Relaxed structures from a DFT study of Hf(OiPr)4 adsorbed on TiN(111), with a full layer of O in the places of the next N, and H on one O in three

They can include metastable forms and reference structures, such as a clean host or a free molecule. Learned potentials proposed many of the starting structures, and made any amorphous part.

The free adsorbate (C12H28HfO4), relaxed in r2SCAN+rVV10:
45
C12H28HfO4
Hf 0.096 0.091 0.217
C 0.097 3.528 -1.865
C 1.278 2.775 -1.274
C 1.928 3.534 -0.13
O 0.854 1.513 -0.826
H 0.41 4.494 -2.265
H -0.656 3.701 -1.092
H -0.361 2.949 -2.667
H 2.025 2.612 -2.063
H 1.199 3.703 0.667
H 2.304 4.502 -0.467
H 2.76 2.962 0.283
C -0.638 -0.49 3.997
C 0.65 0.104 3.45
C 1.843 -0.81 3.678
O 0.508 0.361 2.076
H -1.479 0.173 3.793
H -0.57 -0.646 5.076
H -0.834 -1.453 3.52
H 0.839 1.065 3.95
H 2.749 -0.362 3.268
H 1.676 -1.768 3.18
H 1.997 -0.994 4.743
C 0.619 -3.248 -2.067
C 1.566 -2.514 -1.131
C 2.686 -1.814 -1.884
O 0.843 -1.579 -0.371
H 0.176 -2.543 -2.775
H -0.185 -3.719 -1.501
H 1.147 -4.019 -2.631
H 2.006 -3.24 -0.433
H 2.266 -1.078 -2.574
H 3.345 -1.293 -1.188
H 3.28 -2.529 -2.456
C -3.418 -1.602 -0.611
C -3.143 -0.121 -0.409
C -3.409 0.689 -1.667
O -1.811 0.062 -0.005
H -3.206 -2.157 0.304
H -2.778 -1.992 -1.406
H -4.46 -1.771 -0.888
H -3.789 0.254 0.397
H -3.182 1.742 -1.499
H -4.453 0.601 -1.974
H -2.777 0.326 -2.482

A slab (C12H35HfN63O46Ti84), relaxed in rev-vdW-DF2 with the first 84 atoms held:
241
Lattice="13.7076 0 0 -6.8538 11.8711 0 0 0 34.0476" pbc="T T F"
O 4.569 0 5.007
O 1.631 0.566 5.007
O 12.402 1.131 5.007
O 9.465 1.696 5.007
O 6.527 2.261 5.007
O 3.59 2.826 5.007
O 0.653 3.392 5.007
O -2.284 3.956 5.007
O 8.486 4.522 5.007
O 5.549 5.087 5.007
O 2.611 5.653 5.007
O -0.327 6.219 5.007
O -3.264 6.784 5.007
O 7.506 7.348 5.007
O 4.569 7.914 5.007
O 1.632 8.479 5.007
O -1.306 9.045 5.007
O -4.243 9.61 5.007
O 6.527 10.175 5.007
O 3.59 10.741 5.007
O 0.653 11.306 5.007
Ti 9.139 0 5.958
Ti 6.201 0.566 5.958
Ti 3.264 1.131 5.958
Ti 0.327 1.696 5.958
Ti 11.097 2.261 5.958
Ti 8.159 2.826 5.958
Ti 5.222 3.392 5.958
Ti 2.284 3.956 5.958
Ti -0.653 4.522 5.958
Ti 10.117 5.087 5.958
Ti 7.18 5.653 5.958
Ti 4.243 6.219 5.958
Ti 1.306 6.784 5.958
Ti -1.632 7.348 5.958
Ti -4.569 7.914 5.958
Ti 6.201 8.479 5.958
Ti 3.264 9.045 5.958
Ti 0.327 9.61 5.958
Ti -2.611 10.175 5.958
Ti -5.549 10.741 5.958
Ti 5.222 11.306 5.958
N 0 0 7.18
N 10.77 0.566 7.18
N 7.833 1.131 7.18
N 4.896 1.696 7.18
N 1.959 2.261 7.18
N -0.979 2.826 7.18
N 9.791 3.392 7.18
N 6.854 3.956 7.18
N 3.917 4.522 7.18
N 0.979 5.087 7.18
N -1.959 5.653 7.18
N 8.812 6.219 7.18
N 5.875 6.784 7.18
N 2.937 7.348 7.18
N 0 7.914 7.18
N -2.937 8.479 7.18
N 7.833 9.045 7.18
N 4.896 9.61 7.18
N 1.959 10.175 7.18
N -0.979 10.741 7.18
N -3.917 11.306 7.18
Ti 4.569 0 8.401
Ti 1.631 0.566 8.401
Ti 12.402 1.131 8.401
Ti 9.465 1.696 8.401
Ti 6.527 2.261 8.401
Ti 3.59 2.826 8.401
Ti 0.653 3.392 8.401
Ti -2.284 3.956 8.401
Ti 8.486 4.522 8.401
Ti 5.549 5.087 8.401
Ti 2.611 5.653 8.401
Ti -0.327 6.219 8.401
Ti -3.264 6.784 8.401
Ti 7.506 7.348 8.401
Ti 4.569 7.914 8.401
Ti 1.632 8.479 8.401
Ti -1.306 9.045 8.401
Ti -4.243 9.61 8.401
Ti 6.527 10.175 8.401
Ti 3.59 10.741 8.401
Ti 0.653 11.306 8.401
N 9.138 0.001 9.627
N 6.209 0.566 9.627
N 3.266 1.127 9.627
N 0.325 1.698 9.627
N 11.102 2.26 9.627
N 8.161 2.824 9.627
N 5.222 3.393 9.627
N 2.291 3.955 9.623
N -0.65 4.518 9.627
N 10.118 5.088 9.627
N 7.186 5.654 9.628
N 4.246 6.214 9.624
N 1.304 6.784 9.624
N -1.626 7.348 9.626
N 9.14 7.909 9.626
N 6.202 8.482 9.623
N 3.27 9.046 9.625
N 0.327 9.607 9.623
N -2.612 10.177 9.627
N -5.542 10.741 9.628
N 5.224 11.303 9.626
Ti 0.004 -0.001 10.85
Ti 10.776 0.568 10.85
Ti 4.903 1.694 10.85
Ti 6.861 3.953 10.849
Ti 0.989 5.084 10.849
Ti -1.958 5.65 10.849
Ti 5.878 6.786 10.849
Ti 2.941 7.347 10.835
Ti -2.933 8.474 10.849
Ti 7.84 9.042 10.85
Ti 1.961 10.17 10.848
Ti 7.842 1.131 10.866
Ti 1.96 2.259 10.85
Ti -0.978 2.826 10.866
Ti 9.797 3.389 10.851
Ti 3.92 4.526 10.869
Ti 8.818 6.213 10.867
Ti 0.01 7.912 10.868
Ti 4.899 9.605 10.869
Ti -0.975 10.742 10.85
Ti -3.911 11.305 10.867
N 1.645 0.554 12.082
N 12.407 1.135 12.089
N 9.455 1.688 12.087
N 6.535 2.257 12.088
N 3.596 2.837 12.08
N 0.648 3.388 12.084
N -2.268 3.946 12.088
N 8.491 4.535 12.088
N 5.546 5.08 12.074
N 2.62 5.645 12.07
N -0.323 6.225 12.074
N -3.266 6.778 12.086
N 7.517 7.34 12.083
N 4.576 7.921 12.071
N 1.627 8.475 12.071
N -1.292 9.034 12.079
N -4.236 9.62 12.083
N 6.52 10.168 12.08
N 3.603 10.735 12.074
N 0.659 11.314 12.082
N -2.293 11.867 12.082
Ti 4.261 6.263 13.234
Ti 1.346 6.743 13.234
Ti 3.217 9.03 13.233
Ti 6.13 0.538 13.266
Ti 3.282 1.207 13.267
Ti 0.39 1.645 13.263
Ti 11.021 2.228 13.271
Ti 8.176 2.907 13.268
Ti 5.265 3.354 13.287
Ti 2.232 3.936 13.281
Ti -0.618 4.6 13.272
Ti 10.187 5.034 13.267
Ti 7.096 5.637 13.274
Ti -1.689 7.329 13.285
Ti -4.55 7.986 13.263
Ti 6.255 8.438 13.278
Ti 0.342 9.671 13.274
Ti -2.545 10.123 13.264
Ti -5.621 10.712 13.271
Ti 5.243 11.361 13.286
Ti 2.344 11.805 13.268
O 0.008 -0.001 14.297
O 10.773 0.554 14.3
O 4.904 1.693 14.298
O 1.964 2.26 14.293
O 9.798 3.389 14.299
O 6.857 3.959 14.298
O 3.917 4.532 14.347
O 0.997 5.093 14.297
O -1.944 5.65 14.299
O 5.868 6.787 14.298
O 0.013 7.91 14.347
O -2.931 8.476 14.297
O 7.841 9.039 14.292
O 4.905 9.593 14.349
O 1.966 10.16 14.296
O -0.969 10.737 14.295
O 7.839 1.126 14.409
O -0.973 2.824 14.409
O 8.816 6.214 14.409
O -3.91 11.303 14.409
O 2.941 7.346 14.464
H 0.288 7.825 15.348
H 4.643 9.39 15.346
H 7.836 1.128 15.382
H -0.965 2.822 15.382
H 3.837 4.871 15.358
H 8.813 6.216 15.382
H -3.909 11.301 15.382
H 4.079 11.144 16.398
H 4.112 2.776 16.462
H -1.716 8.402 16.503
H 6.142 4.372 16.62
O 3.69 5.505 16.603
O 3.99 9.104 16.602
H -1.125 5.897 16.721
Hf 2.915 7.389 16.68
O 0.925 7.636 16.661
H 1.734 10.53 16.858
C 3.867 10.416 17.202
H 2.615 3.204 17.331
C 3.713 3.21 17.391
C -1.159 8.601 17.432
H -0.706 9.6 17.354
C 4.229 4.627 17.616
C 5.75 4.712 17.592
C -0.656 6.127 17.691
C -0.092 7.542 17.682
C 2.444 10.659 17.689
H 6.081 5.749 17.756
H 0.146 5.394 17.875
H 5.914 10.348 17.902
H 2.35 11.686 18.076
H 4.02 2.566 18.23
H -1.877 8.609 18.266
C 4.913 10.576 18.295
H 6.183 4.08 18.384
H -1.413 6.019 18.483
H 2.177 9.963 18.501
H 3.852 4.997 18.583
O 2.962 7.327 18.617
H 0.407 7.749 18.645
H 4.916 11.612 18.669
H 4.703 9.904 19.14
H 5.264 7.836 19.8
C 3.133 7.451 20.011
H 4.864 6.152 20.221
H 2.871 8.493 20.292
C 4.591 7.204 20.396
H 2.417 5.458 20.479
H 1.143 6.704 20.483
C 2.19 6.502 20.747
H 4.751 7.429 21.461
H 2.301 6.613 21.836

A slab (C12H35HfN63O46Ti84), relaxed in vdW-DF2 with the first 84 atoms held:
241
Lattice="14.0279 0 0 -7.014 12.1485 0 0 0 34.8432" pbc="T T F"
O 4.676 0 5.124
O 1.669 0.579 5.124
O 12.692 1.157 5.124
O 9.686 1.736 5.124
O 6.68 2.314 5.124
O 3.674 2.892 5.124
O 0.668 3.471 5.124
O -2.338 4.049 5.124
O 8.684 4.628 5.124
O 5.678 5.206 5.124
O 2.672 5.785 5.124
O -0.334 6.364 5.124
O -3.34 6.942 5.124
O 7.682 7.52 5.124
O 4.676 8.099 5.124
O 1.67 8.677 5.124
O -1.336 9.256 5.124
O -4.342 9.835 5.124
O 6.68 10.413 5.124
O 3.674 10.992 5.124
O 0.668 11.57 5.124
Ti 9.352 0 6.098
Ti 6.346 0.579 6.098
Ti 3.34 1.157 6.098
Ti 0.334 1.736 6.098
Ti 11.356 2.314 6.098
Ti 8.35 2.892 6.098
Ti 5.344 3.471 6.098
Ti 2.338 4.049 6.098
Ti -0.668 4.628 6.098
Ti 10.354 5.206 6.098
Ti 7.348 5.785 6.098
Ti 4.342 6.364 6.098
Ti 1.336 6.942 6.098
Ti -1.67 7.52 6.098
Ti -4.676 8.099 6.098
Ti 6.346 8.677 6.098
Ti 3.34 9.256 6.098
Ti 0.334 9.835 6.098
Ti -2.672 10.413 6.098
Ti -5.678 10.992 6.098
Ti 5.344 11.57 6.098
N 0 0 7.348
N 11.022 0.579 7.348
N 8.016 1.157 7.348
N 5.01 1.736 7.348
N 2.005 2.314 7.348
N -1.002 2.892 7.348
N 10.02 3.471 7.348
N 7.014 4.049 7.348
N 4.008 4.628 7.348
N 1.002 5.206 7.348
N -2.004 5.785 7.348
N 9.018 6.364 7.348
N 6.013 6.942 7.348
N 3.006 7.52 7.348
N 0 8.099 7.348
N -3.006 8.677 7.348
N 8.016 9.256 7.348
N 5.01 9.835 7.348
N 2.005 10.413 7.348
N -1.002 10.992 7.348
N -4.008 11.57 7.348
Ti 4.676 0 8.597
Ti 1.669 0.579 8.597
Ti 12.692 1.157 8.597
Ti 9.686 1.736 8.597
Ti 6.68 2.314 8.597
Ti 3.674 2.892 8.597
Ti 0.668 3.471 8.597
Ti -2.338 4.049 8.597
Ti 8.684 4.628 8.597
Ti 5.678 5.206 8.597
Ti 2.672 5.785 8.597
Ti -0.334 6.364 8.597
Ti -3.34 6.942 8.597
Ti 7.682 7.52 8.597
Ti 4.676 8.099 8.597
Ti 1.67 8.677 8.597
Ti -1.336 9.256 8.597
Ti -4.342 9.835 8.597
Ti 6.68 10.413 8.597
Ti 3.674 10.992 8.597
Ti 0.668 11.57 8.597
N 2.345 4.048 9.847
N 4.345 6.359 9.848
N 1.334 6.943 9.848
N 6.346 8.681 9.848
N 3.347 9.257 9.849
N 0.334 9.83 9.848
N 9.35 0 9.852
N 6.354 0.579 9.851
N 3.342 1.152 9.851
N 0.332 1.738 9.851
N 11.362 2.313 9.851
N 8.351 2.889 9.851
N 5.343 3.473 9.851
N -0.665 4.623 9.852
N 10.354 5.207 9.851
N 7.353 5.787 9.853
N -1.663 7.521 9.85
N 9.353 8.093 9.851
N -2.674 10.415 9.851
N -5.671 10.992 9.852
N 5.346 11.565 9.85
Ti 11.029 0.581 11.095
Ti 8.025 1.158 11.126
Ti 5.018 1.734 11.096
Ti 2.006 2.311 11.096
Ti -1.002 2.893 11.127
Ti 10.026 3.468 11.095
Ti 7.022 4.043 11.094
Ti 4.012 4.634 11.132
Ti 1.014 5.203 11.096
Ti -2.006 5.782 11.093
Ti 9.023 6.357 11.128
Ti 6.014 6.947 11.097
Ti 3.009 7.519 11.077
Ti 0.01 8.096 11.131
Ti -3.001 8.672 11.095
Ti 8.023 9.253 11.096
Ti 5.01 9.829 11.133
Ti 2.005 10.405 11.096
Ti -0.997 10.992 11.097
Ti -4.002 11.569 11.127
Ti -7.01 12.147 11.096
N 1.681 0.569 12.364
N 12.696 1.16 12.37
N 9.678 1.728 12.369
N 6.687 2.31 12.37
N 3.679 2.902 12.363
N 0.664 3.467 12.365
N -2.324 4.04 12.369
N 8.688 4.638 12.37
N 5.678 5.2 12.357
N 2.68 5.78 12.353
N -0.332 6.367 12.356
N -3.341 6.937 12.368
N 7.691 7.512 12.366
N 4.679 8.104 12.355
N 1.668 8.672 12.355
N -1.324 9.247 12.363
N -4.335 9.843 12.365
N 6.674 10.406 12.364
N 3.685 10.987 12.358
N 0.673 11.576 12.366
N -2.345 12.144 12.365
Ti 4.354 6.428 13.547
Ti 1.394 6.896 13.548
Ti 3.279 9.229 13.549
Ti 6.263 0.549 13.579
Ti 3.36 1.245 13.58
Ti 0.405 1.677 13.574
Ti 11.266 2.276 13.584
Ti 8.367 2.987 13.582
Ti 5.4 3.419 13.599
Ti 2.267 4.019 13.595
Ti -0.63 4.72 13.585
Ti 10.433 5.143 13.579
Ti 7.247 5.766 13.59
Ti -1.745 7.497 13.598
Ti -4.654 8.182 13.575
Ti 6.416 8.627 13.595
Ti 0.348 9.914 13.594
Ti -2.599 10.352 13.579
Ti -5.762 10.961 13.584
Ti 5.369 11.642 13.599
Ti 2.406 12.07 13.58
O 0.008 -0.001 14.607
O 11.024 0.568 14.609
O 5.016 1.734 14.609
O 2.009 2.312 14.603
O 10.026 3.468 14.607
O 7.016 4.051 14.608
O 1.019 5.206 14.602
O -1.99 5.782 14.608
O 6.007 6.949 14.605
O -3 8.673 14.608
O 8.025 9.251 14.603
O 2.005 10.401 14.602
O -0.994 10.989 14.606
O 8.022 1.153 14.724
O -0.996 2.892 14.723
O 4.007 4.636 14.659
O 9.021 6.359 14.723
O 0.011 8.096 14.665
O 5.022 9.817 14.669
O -4.002 11.567 14.725
O 3.007 7.514 14.78
H 3.947 4.928 15.638
H 0.236 7.996 15.645
H 4.791 9.644 15.64
H 8.018 1.151 15.694
H -0.989 2.889 15.694
H 9.02 6.36 15.693
H -4 11.566 15.695
H 3.963 11.368 16.734
H 3.971 2.881 16.883
O 3.793 5.656 17.008
H -1.051 5.831 17.024
H -1.74 8.348 16.977
O 3.971 9.323 16.988
H 6.158 4.308 17.052
Hf 2.969 7.541 17.103
O 0.946 7.686 17.07
H 1.659 10.701 17.329
C 3.819 10.666 17.561
H 2.526 3.436 17.747
C 3.613 3.344 17.806
C -1.203 8.493 17.919
H -0.795 9.507 17.93
C 4.258 4.72 18.036
C 5.792 4.673 18.016
C -0.58 6.01 17.995
H 0.253 5.311 18.113
C -0.081 7.459 18.093
C 2.401 10.877 18.113
H 6.206 5.671 18.185
H 5.902 10.718 18.162
H 2.292 11.906 18.468
H 3.859 2.677 18.638
C 4.92 10.905 18.602
H -1.922 8.402 18.737
H 6.162 4.009 18.803
H -1.313 5.81 18.782
H 4.891 11.942 18.949
H 3.917 5.114 18.998
H 2.195 10.205 18.951
O 3.032 7.495 19.069
H 0.404 7.613 19.063
H 4.793 10.248 19.465
H 5.45 8.067 20.022
C 3.34 7.734 20.447
H 5.078 6.426 20.576
C 4.836 7.483 20.711
H 3.121 8.792 20.657
H 2.624 5.802 21.142
H 1.388 7.071 21.147
C 2.442 6.862 21.34
H 5.096 7.769 21.734
H 2.645 7.058 22.396
